Relaxed structures: Pm-3n V3Sb(111) on P-3m1 Hf2N2S(0001)

1 cell of V3Sb(111) on 4 of Hf2N2S(0001), with [01-1] along [11-20]; the film is strained by +3.1% and +3.1% in the plane and −2.3% along its normal. The learned potential PET-MAD placed the film on the substrate, for up to three pairs of terminations. DFT then relaxed up to 6 Å on each side of the interface, with the rest of the substrate held and the rest of the film rigid, and the same atoms of each slab alone.

The interface (32 Hf, 32 N, 16 S, 9 Sb and 27 V atoms), relaxed in r2SCAN+rVV10:
116
Lattice="7.1416 0 0 -3.5708 6.1848 0 0 0 50.4" pbc="T T F"
N -0.001 2.063 6.666
N 3.57 2.063 6.666
N -1.786 5.155 6.666
N 1.785 5.155 6.666
Hf 1.785 1.032 7.199
Hf 5.356 1.032 7.199
Hf -0.001 4.124 7.199
Hf 3.57 4.124 7.199
S 0.001 0.003 9.093
S 3.572 0.003 9.093
S -1.784 3.095 9.093
S 1.787 3.095 9.093
Hf -0.001 2.062 10.978
Hf 3.57 2.062 10.978
Hf -1.787 5.154 10.978
Hf 1.784 5.154 10.978
N 1.785 1.031 11.428
N 5.356 1.031 11.428
N 0 4.123 11.428
N 3.571 4.123 11.428
N 0 2.062 13.148
N 3.571 2.062 13.148
N -1.785 5.154 13.148
N 1.785 5.154 13.148
Hf 1.785 1.031 13.593
Hf 5.356 1.031 13.593
Hf 0 4.123 13.593
Hf 3.571 4.123 13.593
S 0 0 15.485
S 3.571 0 15.485
S -1.785 3.092 15.485
S 1.785 3.092 15.485
Hf 0 2.062 17.377
Hf 3.571 2.062 17.377
Hf -1.785 5.154 17.377
Hf 1.785 5.154 17.377
N 1.785 1.031 17.822
N 5.356 1.031 17.822
N 0 4.123 17.822
N 3.571 4.123 17.822
N 0 2.062 19.542
N 3.571 2.062 19.542
N -1.785 5.154 19.542
N 1.785 5.154 19.542
Hf 1.785 1.031 19.987
Hf 5.356 1.031 19.987
Hf 0 4.123 19.987
Hf 3.571 4.123 19.987
S 0 0 21.879
S 3.571 0 21.879
S -1.785 3.092 21.879
S 1.785 3.092 21.879
Hf 0 2.062 23.771
Hf 3.571 2.062 23.771
Hf -1.785 5.154 23.771
Hf 1.785 5.154 23.771
N 1.785 1.031 24.216
N 5.356 1.031 24.216
N 0 4.123 24.216
N 3.571 4.123 24.216
N -0.002 2.073 25.921
N -1.769 5.146 25.93
N 1.773 5.149 25.942
N 3.569 2.064 25.956
Hf 1.774 1.027 26.383
Hf 5.362 1.029 26.373
Hf -0.001 4.114 26.367
Hf 3.574 4.14 26.383
S 0.018 0.058 28.156
S 1.799 3.1 28.345
S 5.34 3.065 28.27
S 0 6.159 28.369
Hf -1.979 5.157 29.915
Hf 0.004 2.308 30.054
Hf 3.552 1.865 30.191
N 3.501 3.983 30.528
N 5.737 0.968 30.616
Hf 1.612 5.122 30.622
N 1.631 1.055 31.026
N -0.381 4.185 30.979
V -0.033 0.575 32.126
V -0.839 5.831 32.207
V 3.757 4.002 32.338
Sb 4.573 1.503 32.899
V -0.627 3.597 33.098
V 1.802 1.956 33.197
V 1.999 5.062 33.496
Sb -2.502 5.569 34.289
V -0.698 1.439 34.763
V 0.102 6.044 34.807
V 3.587 3.065 34.884
Sb 0.959 3.497 35.459
V 1.928 1.017 36.212
V -1.635 3.962 36.236
V 2.706 5.586 36.193
Sb 4.584 1.452 36.86
V 0.091 1.945 37.549
V 2.822 3.521 37.547
V 0.09 5.099 37.55
Sb -2.57 5.583 38.24
V 2.714 1.454 38.884
V -1.645 3.072 38.887
V 1.935 6.038 38.885
Sb 1.002 3.52 39.615
V 3.674 4.016 40.348
V -0.767 5.587 40.35
V 0.09 0.955 40.352
Sb 4.57 1.458 40.813
V 1.999 1.976 41.694
V -0.836 3.427 41.69
V 1.835 5.154 41.695
Sb -2.569 5.578 42.507
V -0.804 1.463 42.806
V 3.671 2.983 42.81
V 0.131 6.104 42.812
Sb 0.997 3.512 43.786

The strained slab of Pm-3n V3Sb(111) alone (9 Sb and 27 V atoms), relaxed in r2SCAN+rVV10:
36
Lattice="7.1416 0 0 -3.5708 6.1848 0 0 0 25.6" pbc="T T F"
V 0.098 0.608 7.022
V 3.981 4.182 7.024
V -1.057 5.761 7.023
Sb 4.58 1.456 7.331
V 1.792 1.822 8.202
V -0.853 3.686 8.199
V 2.079 5.045 8.203
Sb -2.565 5.579 9.182
V -0.744 1.482 9.489
V 3.646 3.019 9.486
V 0.119 6.051 9.485
Sb 1.006 3.517 10.243
V 1.953 1.041 10.993
V -1.612 3.934 10.992
V 2.676 5.574 10.992
Sb 4.577 1.455 11.611
V 0.097 1.94 12.312
V 2.828 3.516 12.311
V 0.095 5.094 12.314
Sb -2.565 5.578 13.004
V 2.719 1.45 13.648
V 1.941 6.033 13.648
V -1.639 3.067 13.651
Sb 1.007 3.515 14.379
V 0.095 0.95 15.116
V 3.68 4.011 15.112
V -0.762 5.582 15.113
Sb 4.575 1.453 15.576
V 2.004 1.971 16.457
V -0.831 3.422 16.453
V 1.84 5.149 16.459
Sb -2.564 5.573 17.271
V -0.799 1.458 17.57
V 3.677 2.978 17.573
V 0.136 6.099 17.576
Sb 1.002 3.507 18.549

The interface (32 Hf, 32 N, 16 S, 9 Sb and 27 V atoms), relaxed in r2SCAN+rVV10:
116
Lattice="7.1416 0 0 -3.5708 6.1848 0 0 0 50.4" pbc="T T F"
N -0.001 2.063 6.763
N 3.57 2.063 6.763
N -1.786 5.155 6.763
N 1.785 5.155 6.763
Hf 1.785 1.032 7.296
Hf 5.356 1.032 7.296
Hf -0.001 4.124 7.296
Hf 3.57 4.124 7.296
S 0.001 0.003 9.191
S 3.572 0.003 9.191
S -1.784 3.095 9.191
S 1.787 3.095 9.191
Hf -0.001 2.062 11.076
Hf 3.57 2.062 11.076
Hf -1.787 5.154 11.076
Hf 1.784 5.154 11.076
N 1.785 1.031 11.526
N 5.356 1.031 11.526
N 0 4.123 11.526
N 3.571 4.123 11.526
N 0 2.062 13.246
N 3.571 2.062 13.246
N -1.785 5.154 13.246
N 1.785 5.154 13.246
Hf 1.785 1.031 13.691
Hf 5.356 1.031 13.691
Hf 0 4.123 13.691
Hf 3.571 4.123 13.691
S 0 0 15.583
S 3.571 0 15.583
S -1.785 3.092 15.583
S 1.785 3.092 15.583
Hf 0 2.062 17.475
Hf 3.571 2.062 17.475
Hf -1.785 5.154 17.475
Hf 1.785 5.154 17.475
N 1.785 1.031 17.919
N 5.356 1.031 17.919
N 0 4.123 17.919
N 3.571 4.123 17.919
N 0 2.062 19.64
N 3.571 2.062 19.64
N -1.785 5.154 19.64
N 1.785 5.154 19.64
Hf 1.785 1.031 20.084
Hf 5.356 1.031 20.084
Hf 0 4.123 20.084
Hf 3.571 4.123 20.084
S 0 0 21.976
S 3.571 0 21.976
S -1.785 3.092 21.976
S 1.785 3.092 21.976
Hf 0 2.062 23.868
Hf 3.571 2.062 23.868
Hf -1.785 5.154 23.868
Hf 1.785 5.154 23.868
N 1.785 1.031 24.313
N 5.356 1.031 24.313
N 0 4.123 24.313
N 3.571 4.123 24.313
N -1.789 5.147 26.05
N 1.784 5.154 26.016
N -0.006 2.068 26.051
N 3.578 2.063 26.051
Hf 1.786 1.03 26.477
Hf 5.36 1.015 26.456
Hf 0.012 4.133 26.456
Hf 3.557 4.128 26.456
S 1.787 3.124 28.37
S 0.025 6.165 28.371
S 3.541 6.169 28.37
S -1.787 3.095 28.459
Hf -0.095 2.035 30.221
Hf 3.596 2.158 30.227
Hf -1.711 5.079 30.239
Hf 1.786 5.155 30.272
N 1.787 1.026 30.536
N 5.262 0.975 30.819
N 0.101 4.067 30.821
N 3.567 4.233 30.822
Sb 1.766 1.054 32.622
V 5.092 1.7 32.658
V -0.418 3.537 32.663
V 4.266 4.018 32.664
Sb 1.777 5.157 33.626
V -0.09 1.107 34.429
V 2.788 2.615 34.411
V -0.935 5.562 34.405
Sb -1.787 3.094 35.057
V 4.418 0.551 35.652
V 0.88 3.553 35.652
V 3.621 5.17 35.652
Sb 1.787 1.031 36.386
V 6.285 1.48 37.048
V 3.497 3.093 37.056
V -0.861 4.702 37.052
Sb 1.784 5.153 37.729
V 3.605 1.029 38.42
V 0.872 2.607 38.423
V -2.697 5.637 38.422
Sb 5.353 3.092 39.114
V 6.303 0.62 39.73
V 2.738 3.502 39.722
V -0.117 5.147 39.728
Sb 1.785 1.023 40.504
V 4.454 1.537 41.244
V 0.003 3.075 41.242
V -2.676 4.639 41.261
Sb 1.788 5.146 41.535
V -0.106 0.902 42.533
V -0.715 5.646 42.543
V 2.602 2.715 42.551
Sb 5.364 3.07 43.447
V 4.702 0.348 43.685
V 0.91 3.847 43.676
V 3.332 4.963 43.675

The strained slab of Pm-3n V3Sb(111) alone (9 Sb and 27 V atoms), relaxed in r2SCAN+rVV10:
36
Lattice="7.1416 0 0 -3.5708 6.1848 0 0 0 25.6" pbc="T T F"
Sb 1.789 1.032 7.112
V 4.638 1.672 7.973
V -0.188 3.19 7.979
V 4.487 4.422 7.972
Sb 1.79 5.158 8.377
V -0.071 1.161 9.158
V 2.829 2.576 9.159
V -0.97 5.541 9.158
Sb -1.784 3.092 10.087
V 4.442 0.546 10.498
V 0.879 3.576 10.494
V 3.609 5.16 10.498
Sb 1.786 1.032 11.213
V 6.294 1.458 11.947
V 3.474 3.095 11.949
V -0.84 4.721 11.949
Sb 1.787 5.154 12.6
V 3.608 1.03 13.291
V 0.875 2.608 13.294
V -2.694 5.638 13.293
Sb -1.786 3.093 13.986
V 6.306 0.621 14.601
V 2.741 3.503 14.594
V -0.115 5.149 14.599
Sb 1.788 1.024 15.376
V 4.457 1.538 16.116
V 0.006 3.076 16.114
V -2.674 4.641 16.133
Sb 1.791 5.147 16.406
V -0.103 0.904 17.404
V 2.604 2.716 17.422
V -0.713 5.647 17.414
Sb 5.366 3.071 18.318
V 0.913 3.848 18.547
V 3.335 4.964 18.546
V 4.705 0.349 18.556
